Relaxed crystal structures

Sr2SiO4 (P-3m1), relaxed in r2SCAN:
{"group": "P-3m1", "cell": {"a": 5.73, "c": 7.28}, "sites": [["Sr", "1a", 0, 0, 0], ["Sr", "1b", 0, 0, 0.5], ["Sr", "2d", "1/3", "2/3", 0.8253], ["Si", "2d", "1/3", "2/3", 0.2982], ["O", "2d", "1/3", "2/3", 0.5179], ["O", "6i", 0.1806, 0.8194, 0.2125]]}

SrSiO3 (Cm), relaxed in r2SCAN:
{"group": "Cm", "cell": {"a": 7.092, "b": 12.247, "c": 5.643, "beta": 114.79}, "sites": [["Sr", "2a", 0.334, 0, 0], ["Sr", "4b", 0.8147, 0.1686, -0.0368], ["Si", "2a", 0.9028, 0, 0.4711], ["Si", "4b", 0.2781, 0.1264, 0.4691], ["O", "2a", 0.3691, 0, 0.4804], ["O", "4b", 0.0447, 0.1071, 0.4641], ["O", "2a", 0.7037, 0, 0.1971], ["O", "2a", 0.8913, 0, 0.748], ["O", "4b", 0.2426, 0.1739, 0.1899], ["O", "4b", 0.4218, 0.1823, 0.7399]]}

SrSiO3 (P212121), relaxed in r2SCAN:
{"group": "P2_12_12_1", "cell": {"a": 4.414, "b": 5.366, "c": 11.998}, "sites": [["Sr", "4a", 0.2805, 0.3204, 0.8613], ["Si", "4a", 0.6723, 0.189, 0.4241], ["O", "4a", 0.8051, 0.2812, 0.5479], ["O", "4a", 0.734, -0.1036, 0.4114], ["O", "4a", 0.7518, 0.3734, 0.3239]]}

SrSiO3 (P21/c), relaxed in r2SCAN:
{"group": "P2_1/n", "cell": {"a": 5.394, "b": 4.425, "c": 12.315, "beta": 86.79}, "sites": [["Sr", "4e", 0.8327, 0.2714, 0.1177], ["Si", "4e", 0.3187, 0.8185, 0.1756], ["O", "4e", 0.2143, 0.6854, 0.2971], ["O", "4e", 0.612, 0.7588, 0.1639], ["O", "4e", 0.1433, 0.7381, 0.0799]]}

SrSiO3 (Pna21), relaxed in r2SCAN:
{"group": "Pna2_1", "cell": {"a": 12.038, "b": 5.358, "c": 4.408}, "sites": [["Sr", "4a", 0.3615, 0.4297, 0.2195], ["Si", "4a", 0.4243, 0.939, 0.6675], ["O", "4a", 0.5474, 0.0333, 0.7994], ["O", "4a", 0.4118, 0.6462, 0.7307], ["O", "4a", 0.3239, 0.1235, 0.742]]}
